Relaxed structures: P4/mbm Mo3B2(110) on P3121 GaPO4(0001)

3 cells of Mo3B2(110) on 4 of GaPO4(0001), with [1-10] along [10-10]; the film is strained by +2.7% and −1.3% in the plane and −0.3% along its normal. The learned potential PET-MAD placed the film on the substrate, for up to three pairs of terminations. DFT then relaxed up to 6 Å on each side of the interface, with the rest of the substrate held and the rest of the film rigid, and the same atoms of each slab alone.

The interface (36 B, 24 Ga, 54 Mo, 96 O and 24 P atoms), relaxed in r2SCAN+rVV10:
234
Lattice="-7.2635 4.1936 0 -4.8423 -8.3872 0 0 0 48" pbc="T T F"
O -6.306 -6.288 6.828
O -3.885 -2.095 6.828
O -8.737 -1.862 7.082
O -6.316 2.332 7.082
O -4.115 -6.561 8.111
P -5.679 -6.439 8.127
O -1.693 -2.368 8.111
P -3.258 -2.245 8.127
Ga -10.066 -1.106 8.097
Ga -7.645 3.088 8.097
O -6.507 -2.677 8.196
O -4.086 1.517 8.196
P -7.957 -2.513 8.287
P -5.536 1.681 8.287
O -8.743 -3.756 8.753
O -3.636 -3.768 8.768
O -6.322 0.438 8.753
O -1.215 0.425 8.768
O -6.059 -5.517 9.313
O -3.638 -1.324 9.313
O -8.521 -1.362 9.389
O -6.099 2.831 9.389
Ga -5.096 -4.139 10.007
Ga -2.675 0.055 10.007
Ga -9.863 -4.208 10.098
Ga -7.442 -0.014 10.098
O -10.889 -2.869 10.781
O -6.072 -2.844 10.781
O -8.468 1.325 10.781
O -3.651 1.35 10.781
O -4.105 -4.752 11.485
O -1.684 -0.558 11.485
O -8.939 -4.731 11.579
O -6.518 -0.537 11.579
P -8.356 -6.086 11.968
P -3.514 -6.086 11.968
P -5.935 -1.893 11.968
P -1.093 -1.892 11.968
O -6.889 -5.89 12.361
O -9.31 -1.696 12.361
O -4.468 -1.696 12.361
O -6.889 2.497 12.361
O -4.245 -6.685 13.174
O -6.666 -2.492 13.174
O -1.823 -2.492 13.174
O -4.245 1.702 13.174
Ga -5.938 -6.489 13.806
Ga -8.359 -2.295 13.806
Ga -3.517 -2.295 13.806
Ga -5.938 1.898 13.806
O -9.036 -3.86 14.439
O -4.194 -3.86 14.439
O -6.615 0.333 14.439
O -1.773 0.333 14.439
O -5.982 -5.366 15.252
O -8.403 -1.172 15.252
O -3.561 -1.172 15.252
O -5.982 3.021 15.252
P -9.921 -4.194 15.645
P -5.078 -4.194 15.645
P -7.499 0 15.645
P -2.657 0 15.645
O -10.824 -3.021 16.038
O -5.982 -3.021 16.038
O -8.403 1.172 16.038
O -3.561 1.172 16.038
O -9.036 -4.527 16.851
O -4.194 -4.527 16.851
O -6.615 -0.333 16.851
O -1.773 -0.333 16.851
Ga -8.36 -6.092 17.484
Ga -3.517 -6.092 17.484
Ga -5.938 -1.898 17.484
Ga -1.096 -1.898 17.484
O -6.666 -5.895 18.117
O -9.087 -1.702 18.117
O -4.245 -1.702 18.117
O -6.666 2.492 18.117
O -4.468 -6.691 18.93
O -6.889 -2.497 18.93
O -2.047 -2.497 18.93
O -4.468 1.696 18.93
P -5.935 -6.495 19.322
P -8.356 -2.301 19.322
P -3.514 -2.301 19.322
P -5.935 1.892 19.322
O -8.92 -3.67 19.715
O -4.077 -3.67 19.715
O -6.498 0.524 19.715
O -1.656 0.524 19.715
O -6.089 -5.562 20.528
O -8.51 -1.369 20.528
O -3.667 -1.369 20.528
O -6.089 2.825 20.528
Ga -9.914 -4.194 21.161
Ga -5.072 -4.194 21.161
Ga -7.493 0 21.161
Ga -2.65 0 21.161
O -10.931 -2.825 21.794
O -6.089 -2.825 21.794
O -8.51 1.369 21.794
O -3.667 1.369 21.794
O -8.92 -4.718 22.607
O -4.077 -4.718 22.607
O -6.498 -0.524 22.607
O -1.656 -0.524 22.607
P -8.399 -6.104 23.025
P -3.518 -6.092 23.015
P -5.935 -1.894 22.998
P -8.346 2.308 22.993
O -9.319 -1.692 23.446
O -4.461 -1.719 23.389
O -6.878 2.538 23.356
O -6.94 -5.952 23.479
O -4.263 -6.709 24.206
O -6.662 -2.502 24.2
O -1.812 -2.478 24.2
O -4.346 1.689 24.202
Ga -3.51 -2.374 24.799
Ga -5.942 -6.566 24.881
Ga -8.334 -2.296 24.873
Ga -6.008 2.012 24.872
O -6.961 0.559 25.406
O -3.958 -4.002 25.483
O -9.029 -3.861 25.483
O -1.515 0.19 25.6
O -5.95 -5.324 26.237
O -3.592 -1.156 26.163
O -6.107 3.184 26.271
O -8.122 -1.356 26.427
P -4.966 -4.215 26.627
P -9.94 -4.119 26.691
P -2.603 -0.087 26.652
P -7.544 0.037 26.717
O -5.739 -2.915 26.883
O -3.405 1.192 26.897
O -10.62 -2.873 27.232
O -8.623 0.874 27.395
O -6.333 -0.056 27.709
O -9.062 -4.677 27.847
O -4.194 -4.616 27.913
O -1.947 -0.635 27.952
Ga -5.539 -1.744 28.33
Ga -7.961 -6.144 28.437
Mo -10.839 -2.211 29.247
Mo -9.08 0.566 29.448
Mo -7.584 3.39 29.501
Mo -6.554 0.887 29.833
Mo -9.838 -4.632 29.898
Mo -4.528 -4.022 29.914
Mo -8.203 -1.877 29.948
Mo -2.968 -1.051 29.852
Mo -6.026 -6.722 29.986
Mo -7.119 -4.335 30.742
Mo -5.524 -1.54 30.789
Mo -3.933 1.255 30.771
B -11.531 -3.625 31.074
B -10.002 -0.824 31.052
B -8.352 1.953 31.088
B -8.783 -5.227 32.038
Mo -9.502 -2.937 31.998
Mo -3.147 -2.874 32.012
Mo -7.89 -0.168 32.036
Mo -1.542 -0.134 32.015
B -7.131 -6.207 32.069
Mo -4.763 -5.675 32.073
B -5.507 -3.418 32.078
B -7.162 -2.465 32.069
B -3.889 -0.609 32.088
B -5.563 0.347 32.057
Mo -6.277 2.603 32.064
B -11.586 -3.63 33.001
B -9.956 -0.816 33.002
B -8.353 1.963 32.994
Mo -7.159 -4.328 33.568
Mo -5.521 -1.533 33.572
Mo -3.907 1.271 33.565
Mo -6.133 -6.784 34.172
Mo -9.763 -4.66 34.167
Mo -4.515 -3.979 34.171
Mo -8.155 -1.882 34.167
Mo -2.902 -1.18 34.177
Mo -6.533 0.905 34.173
Mo -10.771 -2.23 34.823
Mo -9.157 0.565 34.823
Mo -7.543 3.361 34.823
B -7.947 -5.726 35.335
B -6.333 -2.93 35.335
B -4.719 -0.134 35.335
B -5.133 -7.351 36.288
Mo -5.89 -5.054 36.289
B -3.518 -4.556 36.288
B -10.763 -4.1 36.288
Mo -8.394 -3.6 36.288
Mo -4.276 -2.259 36.289
B -1.904 -1.76 36.288
B -9.149 -1.304 36.288
Mo -6.78 -0.804 36.288
Mo -2.662 0.537 36.289
B -7.534 1.491 36.288
Mo -5.166 1.992 36.288
B -7.947 -5.725 37.227
B -6.333 -2.93 37.227
B -4.719 -0.134 37.227
Mo -10.774 -2.232 37.761
Mo -9.16 0.564 37.761
Mo -7.545 3.36 37.761
Mo -6.127 -6.776 38.404
Mo -9.768 -4.677 38.401
Mo -4.513 -3.98 38.404
Mo -8.153 -1.881 38.401
Mo -2.899 -1.185 38.404
Mo -6.539 0.915 38.401
Mo -7.141 -4.33 39.081
Mo -5.527 -1.534 39.081
Mo -3.913 1.262 39.081
B -11.58 -3.632 39.49
B -9.966 -0.836 39.49
B -8.352 1.959 39.49
B -7.177 -6.173 40.416
B -8.723 -5.28 40.411
B -5.563 -3.378 40.416
B -7.109 -2.485 40.411
B -3.949 -0.582 40.416
B -5.495 0.311 40.411
Mo -4.758 -5.708 40.485
Mo -9.529 -2.953 40.484
Mo -3.144 -2.912 40.485
Mo -7.915 -0.157 40.484
Mo -1.53 -0.116 40.485
Mo -6.3 2.639 40.484
B -11.58 -3.631 41.198
B -9.966 -0.836 41.198
B -8.352 1.96 41.198

The strained slab of P4/mbm Mo3B2(110) alone (36 B and 54 Mo atoms), relaxed in r2SCAN+rVV10:
90
Lattice="-7.2635 4.1936 0 -4.8423 -8.3872 0 0 0 25.6" pbc="T T F"
Mo -10.784 -2.215 6.995
Mo -9.17 0.58 6.995
Mo -7.556 3.376 6.995
Mo -6.129 -6.766 7.319
Mo -9.789 -4.653 7.319
Mo -4.515 -3.97 7.319
Mo -8.175 -1.858 7.319
Mo -2.901 -1.175 7.319
Mo -6.561 0.938 7.319
Mo -7.152 -4.312 8.132
Mo -5.538 -1.516 8.132
Mo -3.924 1.279 8.132
B -11.591 -3.613 8.579
B -9.977 -0.818 8.579
B -8.363 1.978 8.579
B -7.139 -6.183 9.451
Mo -4.796 -5.673 9.458
B -8.779 -5.237 9.451
B -5.525 -3.387 9.451
Mo -9.509 -2.952 9.457
Mo -3.182 -2.877 9.458
B -7.165 -2.441 9.451
B -3.911 -0.592 9.451
Mo -7.895 -0.156 9.457
Mo -1.567 -0.081 9.457
B -5.551 0.355 9.451
Mo -6.281 2.64 9.457
B -11.591 -3.613 10.414
B -9.977 -0.817 10.414
B -8.363 1.978 10.414
Mo -7.152 -4.312 10.953
Mo -5.538 -1.516 10.953
Mo -3.924 1.28 10.953
Mo -6.147 -6.756 11.594
Mo -9.771 -4.663 11.594
Mo -4.533 -3.961 11.595
Mo -8.157 -1.867 11.594
Mo -2.919 -1.165 11.594
Mo -6.543 0.928 11.594
Mo -10.783 -2.215 12.239
Mo -9.169 0.581 12.239
Mo -7.555 3.377 12.239
B -7.96 -5.71 12.751
B -6.345 -2.914 12.751
B -4.731 -0.119 12.751
B -5.145 -7.336 13.704
Mo -5.902 -5.039 13.705
B -3.531 -4.54 13.704
B -10.775 -4.084 13.704
Mo -8.406 -3.584 13.704
Mo -4.288 -2.243 13.705
B -1.917 -1.744 13.704
B -9.161 -1.289 13.704
Mo -6.792 -0.788 13.704
Mo -2.674 0.553 13.705
B -7.547 1.507 13.704
Mo -5.178 2.007 13.704
B -7.96 -5.71 14.643
B -6.345 -2.914 14.643
B -4.731 -0.118 14.643
Mo -10.786 -2.216 15.177
Mo -9.172 0.58 15.177
Mo -7.558 3.375 15.177
Mo -6.139 -6.76 15.82
Mo -9.78 -4.661 15.817
Mo -4.525 -3.965 15.82
Mo -8.166 -1.865 15.817
Mo -2.911 -1.169 15.82
Mo -6.552 0.93 15.817
Mo -7.153 -4.314 16.497
Mo -5.539 -1.518 16.497
Mo -3.925 1.278 16.497
B -11.592 -3.616 16.906
B -9.978 -0.821 16.906
B -8.364 1.975 16.906
B -7.189 -6.158 17.832
B -8.735 -5.265 17.827
B -5.575 -3.362 17.832
B -7.121 -2.469 17.827
B -3.961 -0.566 17.832
B -5.507 0.327 17.827
Mo -4.771 -5.692 17.901
Mo -9.541 -2.937 17.9
Mo -3.157 -2.896 17.901
Mo -7.927 -0.141 17.9
Mo -1.542 -0.101 17.901
Mo -6.313 2.654 17.9
B -11.592 -3.616 18.614
B -9.978 -0.82 18.614
B -8.364 1.976 18.614

The interface (36 B, 24 Ga, 54 Mo, 96 O and 24 P atoms), relaxed in r2SCAN+rVV10:
234
Lattice="-7.2635 4.1936 0 -4.8423 -8.3872 0 0 0 48" pbc="T T F"
O -6.306 -6.288 7.115
O -3.885 -2.095 7.115
O -8.737 -1.862 7.369
O -6.316 2.332 7.369
O -4.115 -6.561 8.398
P -5.679 -6.439 8.414
O -1.693 -2.368 8.398
P -3.258 -2.245 8.414
Ga -10.066 -1.106 8.384
Ga -7.645 3.088 8.384
O -6.507 -2.677 8.483
O -4.086 1.517 8.483
P -7.957 -2.513 8.574
P -5.536 1.681 8.574
O -8.743 -3.756 9.04
O -6.322 0.438 9.04
O -3.636 -3.768 9.055
O -1.215 0.425 9.055
O -6.059 -5.517 9.6
O -3.638 -1.324 9.6
O -8.521 -1.362 9.676
O -6.099 2.831 9.676
Ga -5.096 -4.139 10.294
Ga -2.675 0.055 10.294
Ga -9.863 -4.208 10.385
Ga -7.442 -0.014 10.385
O -10.889 -2.869 11.068
O -6.072 -2.844 11.068
O -8.468 1.325 11.068
O -3.651 1.35 11.068
O -4.105 -4.752 11.772
O -1.684 -0.558 11.772
O -8.939 -4.731 11.866
O -6.518 -0.537 11.866
P -8.356 -6.086 12.255
P -3.514 -6.086 12.255
P -5.935 -1.893 12.255
P -1.093 -1.892 12.255
O -6.889 -5.89 12.648
O -9.31 -1.696 12.648
O -4.468 -1.696 12.648
O -6.889 2.497 12.648
O -4.245 -6.685 13.461
O -6.666 -2.492 13.461
O -1.823 -2.492 13.461
O -4.245 1.702 13.461
Ga -5.938 -6.489 14.094
Ga -8.359 -2.295 14.094
Ga -3.517 -2.295 14.094
Ga -5.938 1.898 14.094
O -9.036 -3.86 14.727
O -4.194 -3.86 14.727
O -6.615 0.333 14.727
O -1.773 0.333 14.727
O -5.982 -5.366 15.54
O -8.403 -1.172 15.54
O -3.561 -1.172 15.54
O -5.982 3.021 15.54
P -9.921 -4.194 15.932
P -5.078 -4.194 15.932
P -7.499 0 15.932
P -2.657 0 15.932
O -10.824 -3.021 16.325
O -5.982 -3.021 16.325
O -8.403 1.172 16.325
O -3.561 1.172 16.325
O -9.036 -4.527 17.138
O -4.194 -4.527 17.138
O -6.615 -0.333 17.138
O -1.773 -0.333 17.138
Ga -8.36 -6.092 17.771
Ga -3.517 -6.092 17.771
Ga -5.938 -1.898 17.771
Ga -1.096 -1.898 17.771
O -6.666 -5.895 18.404
O -9.087 -1.702 18.404
O -4.245 -1.702 18.404
O -6.666 2.492 18.404
O -4.468 -6.691 19.217
O -6.889 -2.497 19.217
O -2.047 -2.497 19.217
O -4.468 1.696 19.217
P -5.935 -6.495 19.61
P -8.356 -2.301 19.61
P -3.514 -2.301 19.61
P -5.935 1.892 19.61
O -8.92 -3.67 20.002
O -4.077 -3.67 20.002
O -6.498 0.524 20.002
O -1.656 0.524 20.002
O -6.089 -5.562 20.815
O -8.51 -1.369 20.815
O -3.667 -1.369 20.815
O -6.089 2.825 20.815
Ga -9.914 -4.194 21.448
Ga -5.072 -4.194 21.448
Ga -7.493 0 21.448
Ga -2.65 0 21.448
O -10.931 -2.825 22.081
O -6.089 -2.825 22.081
O -8.51 1.369 22.081
O -3.667 1.369 22.081
O -8.92 -4.718 22.894
O -4.077 -4.718 22.894
O -6.498 -0.524 22.894
O -1.656 -0.524 22.894
P -8.438 -6.116 23.322
P -3.531 -6.094 23.29
P -5.992 -1.908 23.308
P -1.101 -1.902 23.302
O -9.336 -1.671 23.71
O -4.533 -1.728 23.746
O -6.993 -5.998 23.844
O -6.916 2.525 23.758
O -4.286 -6.784 24.416
O -6.788 -2.474 24.496
O -1.85 -2.533 24.469
O -4.433 1.686 24.464
Ga -5.954 -6.812 25.105
Ga -3.546 -2.438 25.087
Ga -8.429 -2.125 25.221
Ga -6.011 2.059 25.286
O -3.927 -4.163 25.501
O -9.482 -3.443 25.932
O -1.369 -0.077 25.9
O -6.888 0.672 26.055
O -3.493 -1.293 26.524
O -5.595 -5.769 26.563
P -4.725 -4.523 26.763
O -8.358 -1.145 26.755
O -5.803 3.013 26.849
P -2.545 -0.164 26.909
O -3.2 1.225 26.909
O -5.687 -3.337 27.012
P -9.879 -4.11 27.236
P -7.435 -0.04 27.28
O -3.72 -4.749 27.889
O -8.484 -4.449 27.934
O -6.221 -0.707 28.003
O -10.671 -3.33 28.291
O -8.191 0.793 28.33
O -2.029 -0.431 28.368
Ga -7.702 -6.203 28.534
Ga -6.047 -3.242 28.812
B -8.106 -4.084 29.438
B -6.217 -1.068 29.406
B -4.761 1.491 29.659
Mo -5.095 -7.599 29.938
Mo -3.651 -4.704 29.91
Mo -1.922 -1.994 29.94
Mo -6.249 -5.175 30.407
Mo -9.857 -3.009 30.361
Mo -8.201 -0.166 30.391
Mo -2.95 0.414 30.374
Mo -6.527 2.546 30.429
Mo -4.482 -2.262 30.477
Mo -7.266 -2.615 31.144
Mo -8.828 -5.428 31.234
Mo -5.552 0.137 31.212
B -4.379 -6.15 31.583
B -2.737 -3.376 31.614
B -1.129 -0.572 31.579
Mo -6.473 -6.834 32.538
Mo -11.173 -4.076 32.54
Mo -9.587 -1.285 32.523
Mo -7.935 1.5 32.529
B -7.176 -4.499 32.559
Mo -4.845 -4.003 32.556
B -8.846 -3.544 32.562
B -5.588 -1.747 32.572
Mo -3.211 -1.206 32.587
B -7.241 -0.781 32.56
B -3.935 1.064 32.609
B -5.606 2.021 32.607
B -4.388 -6.149 33.49
B -2.759 -3.354 33.5
B -1.13 -0.564 33.483
Mo -8.811 -5.433 34.022
Mo -7.211 -2.64 34.001
Mo -5.599 0.141 34.019
Mo -6.188 -5.096 34.68
Mo -9.831 -2.987 34.684
Mo -4.578 -2.309 34.681
Mo -8.222 -0.207 34.685
Mo -2.948 0.49 34.686
Mo -6.593 2.595 34.687
Mo -5.182 -7.545 35.33
Mo -3.568 -4.749 35.33
Mo -1.954 -1.953 35.33
B -8.008 -4.051 35.841
B -6.393 -1.255 35.841
B -4.779 1.54 35.841
Mo -7.565 -6.169 36.763
B -5.189 -5.679 36.793
Mo -10.068 -4.725 36.763
Mo -5.951 -3.373 36.763
B -3.574 -2.883 36.793
B -10.828 -2.423 36.792
Mo -8.454 -1.929 36.763
Mo -4.337 -0.577 36.763
B -1.96 -0.087 36.793
B -9.213 0.373 36.792
Mo -6.84 0.867 36.763
B -7.599 3.168 36.792
B -8.006 -4.051 37.738
B -6.392 -1.255 37.738
B -4.778 1.541 37.738
Mo -5.185 -7.546 38.23
Mo -3.571 -4.75 38.23
Mo -1.957 -1.954 38.23
Mo -6.163 -5.116 38.925
Mo -9.853 -2.987 38.922
Mo -4.549 -2.32 38.925
Mo -8.239 -0.192 38.922
Mo -2.935 0.476 38.925
Mo -6.625 2.604 38.922
Mo -8.815 -5.448 39.56
Mo -7.201 -2.652 39.56
Mo -5.587 0.143 39.56
B -4.377 -6.146 40.185
B -2.763 -3.351 40.185
B -1.149 -0.555 40.185
Mo -11.105 -4.13 40.846
Mo -9.491 -1.334 40.846
Mo -7.877 1.462 40.846
Mo -6.529 -6.77 40.852
B -7.216 -4.509 40.915
Mo -4.914 -3.975 40.852
B -8.801 -3.593 40.912
B -5.602 -1.714 40.915
Mo -3.3 -1.179 40.852
B -7.187 -0.798 40.912
B -3.988 1.082 40.915
B -5.573 1.998 40.912

The strained slab of P4/mbm Mo3B2(110) alone (36 B and 54 Mo atoms), relaxed in r2SCAN+rVV10:
90
Lattice="-7.2635 4.1936 0 -4.8423 -8.3872 0 0 0 25.6" pbc="T T F"
B -8.021 -4.078 7.158
B -6.406 -1.282 7.158
B -4.792 1.514 7.158
Mo -5.196 -7.572 7.558
Mo -3.582 -4.776 7.558
Mo -1.968 -1.981 7.558
Mo -6.211 -5.122 7.842
Mo -9.829 -3.033 7.842
Mo -4.597 -2.326 7.842
Mo -8.215 -0.237 7.842
Mo -2.983 0.469 7.842
Mo -6.601 2.558 7.842
Mo -8.827 -5.476 8.699
Mo -7.213 -2.68 8.699
Mo -5.599 0.116 8.699
B -4.389 -6.174 9.133
B -2.775 -3.379 9.133
B -1.161 -0.583 9.133
Mo -6.468 -6.837 10.043
Mo -11.186 -4.114 10.043
Mo -4.854 -4.042 10.043
Mo -9.572 -1.318 10.042
Mo -3.24 -1.246 10.043
Mo -7.958 1.478 10.043
B -7.182 -4.562 10.071
B -8.859 -3.594 10.07
B -5.568 -1.766 10.071
B -7.245 -0.798 10.07
B -3.954 1.03 10.071
B -5.631 1.998 10.07
B -4.388 -6.174 10.981
B -2.774 -3.379 10.981
B -1.16 -0.583 10.981
Mo -8.828 -5.476 11.519
Mo -7.213 -2.68 11.519
Mo -5.599 0.116 11.519
Mo -6.2 -5.128 12.187
Mo -9.841 -3.027 12.187
Mo -4.586 -2.333 12.187
Mo -8.227 -0.231 12.187
Mo -2.972 0.463 12.187
Mo -6.612 2.565 12.187
Mo -5.195 -7.572 12.83
Mo -3.581 -4.776 12.83
Mo -1.967 -1.98 12.83
B -8.021 -4.078 13.342
B -6.407 -1.282 13.342
B -4.792 1.513 13.342
Mo -7.578 -6.196 14.263
B -5.202 -5.706 14.293
Mo -10.081 -4.752 14.263
Mo -5.964 -3.4 14.263
B -3.587 -2.91 14.293
B -10.841 -2.45 14.293
Mo -8.467 -1.956 14.263
Mo -4.35 -0.605 14.263
B -1.973 -0.115 14.293
B -9.226 0.346 14.293
Mo -6.853 0.84 14.263
B -7.612 3.141 14.293
B -8.019 -4.078 15.238
B -6.405 -1.282 15.238
B -4.791 1.514 15.238
Mo -5.198 -7.573 15.73
Mo -3.584 -4.777 15.73
Mo -1.97 -1.981 15.73
Mo -6.176 -5.143 16.425
Mo -9.866 -3.014 16.423
Mo -4.562 -2.347 16.425
Mo -8.252 -0.219 16.423
Mo -2.948 0.449 16.425
Mo -6.638 2.577 16.423
Mo -8.828 -5.475 17.061
Mo -7.214 -2.679 17.061
Mo -5.6 0.116 17.061
B -4.39 -6.173 17.685
B -2.776 -3.378 17.685
B -1.162 -0.582 17.685
Mo -11.118 -4.157 18.346
Mo -9.504 -1.361 18.346
Mo -7.89 1.435 18.346
Mo -6.542 -6.798 18.352
B -7.229 -4.536 18.416
Mo -4.928 -4.002 18.352
B -8.814 -3.62 18.412
B -5.615 -1.741 18.416
Mo -3.313 -1.206 18.352
B -7.2 -0.825 18.412
B -4.001 1.055 18.416
B -5.586 1.971 18.412

The interface (36 B, 24 Ga, 54 Mo, 96 O and 24 P atoms), relaxed in r2SCAN+rVV10:
234
Lattice="-7.2635 4.1936 0 -4.8423 -8.3872 0 0 0 48" pbc="T T F"
O -6.306 -6.288 6.976
O -3.885 -2.095 6.976
O -8.737 -1.862 7.229
O -6.316 2.332 7.229
Ga -10.066 -1.106 8.244
Ga -7.645 3.088 8.244
O -4.115 -6.561 8.258
P -5.679 -6.439 8.275
O -6.507 -2.677 8.344
O -1.693 -2.368 8.258
P -3.258 -2.245 8.275
O -4.086 1.517 8.344
P -7.957 -2.513 8.435
P -5.536 1.681 8.435
O -8.743 -3.756 8.901
O -3.636 -3.768 8.916
O -6.322 0.438 8.901
O -1.215 0.425 8.916
O -6.059 -5.517 9.46
O -8.521 -1.362 9.537
O -3.638 -1.324 9.46
O -6.099 2.831 9.537
Ga -9.863 -4.208 10.245
Ga -5.096 -4.139 10.155
Ga -7.442 -0.014 10.245
Ga -2.675 0.055 10.155
O -10.889 -2.869 10.928
O -6.072 -2.844 10.929
O -8.468 1.325 10.928
O -3.651 1.35 10.929
O -4.105 -4.752 11.633
O -1.684 -0.558 11.633
O -8.939 -4.731 11.727
O -6.518 -0.537 11.727
P -8.356 -6.086 12.116
P -3.514 -6.086 12.116
P -5.935 -1.893 12.116
P -1.093 -1.892 12.116
O -6.889 -5.89 12.508
O -9.31 -1.696 12.508
O -4.468 -1.696 12.508
O -6.889 2.497 12.508
O -4.245 -6.685 13.322
O -6.666 -2.492 13.322
O -1.823 -2.492 13.322
O -4.245 1.702 13.322
Ga -5.938 -6.489 13.954
Ga -8.359 -2.295 13.954
Ga -3.517 -2.295 13.954
Ga -5.938 1.898 13.954
O -9.036 -3.86 14.587
O -4.194 -3.86 14.587
O -6.615 0.333 14.587
O -1.773 0.333 14.587
O -5.982 -5.366 15.4
O -8.403 -1.172 15.4
O -3.561 -1.172 15.4
O -5.982 3.021 15.4
P -9.921 -4.194 15.793
P -5.078 -4.194 15.793
P -7.499 0 15.793
P -2.657 0 15.793
O -10.824 -3.021 16.186
O -5.982 -3.021 16.186
O -8.403 1.172 16.186
O -3.561 1.172 16.186
O -9.036 -4.527 16.999
O -4.194 -4.527 16.999
O -6.615 -0.333 16.999
O -1.773 -0.333 16.999
Ga -8.36 -6.092 17.632
Ga -3.517 -6.092 17.632
Ga -5.938 -1.898 17.632
Ga -1.096 -1.898 17.632
O -6.666 -5.895 18.265
O -9.087 -1.702 18.265
O -4.245 -1.702 18.265
O -6.666 2.492 18.265
O -4.468 -6.691 19.078
O -6.889 -2.497 19.078
O -2.047 -2.497 19.078
O -4.468 1.696 19.078
P -5.935 -6.495 19.47
P -8.356 -2.301 19.47
P -3.514 -2.301 19.47
P -5.935 1.892 19.47
O -8.92 -3.67 19.863
O -4.077 -3.67 19.863
O -6.498 0.524 19.863
O -1.656 0.524 19.863
O -6.089 -5.562 20.676
O -8.51 -1.369 20.676
O -3.667 -1.369 20.676
O -6.089 2.825 20.676
Ga -9.914 -4.194 21.309
Ga -5.072 -4.194 21.309
Ga -7.493 0 21.309
Ga -2.65 0 21.309
O -10.931 -2.825 21.942
O -6.089 -2.825 21.942
O -8.51 1.369 21.942
O -3.667 1.369 21.942
O -8.92 -4.718 22.755
O -4.077 -4.718 22.755
O -6.498 -0.524 22.755
O -1.656 -0.524 22.755
P -10.772 -1.892 23.134
P -5.892 -1.878 23.125
P -8.396 -6.102 23.179
P -8.355 2.299 23.163
O -9.288 -1.716 23.447
O -4.399 -1.73 23.419
O -6.894 2.445 23.605
O -6.946 -5.922 23.675
O -4.248 -6.681 24.333
O -4.366 1.659 24.318
O -1.831 -2.454 24.386
O -6.57 -2.391 24.407
Ga -3.542 -2.248 24.938
Ga -8.31 -2.131 24.915
Ga -5.888 -6.484 25.079
Ga -5.952 2.013 25.133
O -8.725 -3.75 25.607
O -3.978 -3.878 25.651
O -1.664 0.343 25.775
O -8.597 -0.593 25.875
O -3.852 -0.852 26.063
O -6.509 0.693 26.308
O -5.92 3.37 26.33
O -5.766 -5.376 26.589
P -9.857 -3.823 26.668
P -2.869 0.13 26.713
P -4.813 -4.211 26.879
O -10.576 -2.558 26.899
P -7.747 0.071 26.94
O -3.598 1.492 26.907
O -5.61 -2.98 27.282
O -8.586 1.184 27.696
O -9.067 -4.198 28.009
O -7.413 -0.993 28.006
O -2.441 -0.431 28.037
O -3.792 -4.548 28.085
Ga -8.218 -5.836 28.383
Ga -5.977 -2.113 28.902
B -3.331 -5.503 29.13
B -8.763 1.323 29.13
B -12.043 -4.201 29.422
Mo -10.029 -3.554 29.985
Mo -1.973 -0.65 30.006
Mo -3.7 -3.465 30.133
Mo -8.317 -0.731 30.092
B -7.66 -6.671 30.197
Mo -5.294 -6.248 30.164
B -6.096 -3.976 30.192
B -7.583 -3.037 30.232
B -4.48 -1.134 30.163
B -5.951 -0.174 30.22
Mo -6.754 2.09 30.18
B -4.433 2.527 30.27
B -10.447 -1.393 30.978
B -8.851 1.417 30.992
B -12.069 -4.179 31.161
Mo -4.382 0.697 31.612
Mo -7.655 -4.849 31.669
Mo -6.019 -2.076 31.757
Mo -6.637 -7.33 32.2
Mo -10.242 -5.202 32.23
Mo -5.017 -4.514 32.219
Mo -8.654 -2.421 32.193
Mo -3.385 -1.722 32.176
Mo -7.034 0.351 32.225
Mo -11.272 -2.764 32.905
Mo -9.664 0.024 32.861
Mo -8.035 2.802 32.909
B -8.445 -6.271 33.415
B -6.833 -3.477 33.431
B -5.206 -0.673 33.426
B -5.62 -7.902 34.335
B -3.999 -5.098 34.338
B -11.267 -4.637 34.341
B -2.39 -2.312 34.327
B -9.658 -1.836 34.328
Mo -3.123 -0.016 34.341
B -8.05 0.944 34.334
Mo -6.352 -5.62 34.352
Mo -8.923 -4.124 34.358
Mo -4.73 -2.806 34.362
Mo -7.31 -1.342 34.357
Mo -5.692 1.463 34.352
B -8.443 -6.269 35.304
B -6.829 -3.473 35.304
B -5.215 -0.677 35.304
Mo -11.268 -2.775 35.816
Mo -9.654 0.02 35.816
Mo -8.04 2.816 35.816
Mo -6.634 -7.314 36.457
Mo -10.252 -5.225 36.457
Mo -5.02 -4.518 36.457
Mo -8.638 -2.43 36.457
Mo -3.406 -1.722 36.457
Mo -7.024 0.366 36.457
Mo -7.636 -4.872 37.094
Mo -6.022 -2.076 37.094
Mo -4.408 0.72 37.094
B -12.076 -4.174 37.623
B -10.462 -1.378 37.623
B -8.848 1.417 37.623
B -7.638 -6.735 38.589
Mo -5.293 -6.225 38.571
B -9.251 -5.806 38.588
B -6.024 -3.939 38.589
Mo -9.985 -3.517 38.571
Mo -3.678 -3.429 38.571
B -7.637 -3.01 38.588
B -4.41 -1.144 38.589
Mo -8.371 -0.721 38.571
Mo -2.064 -0.634 38.571
B -6.022 -0.214 38.588
Mo -6.757 2.074 38.571
B -12.075 -4.175 39.485
B -10.461 -1.38 39.485
B -8.846 1.416 39.485
Mo -7.638 -4.872 39.94
Mo -6.023 -2.076 39.94
Mo -4.409 0.72 39.94
Mo -6.61 -7.329 40.687
Mo -10.278 -5.212 40.687
Mo -4.996 -4.533 40.687
Mo -8.664 -2.416 40.687
Mo -3.382 -1.738 40.687
Mo -7.049 0.38 40.687
Mo -11.273 -2.774 41.068
Mo -9.659 0.021 41.068
Mo -8.045 2.817 41.068
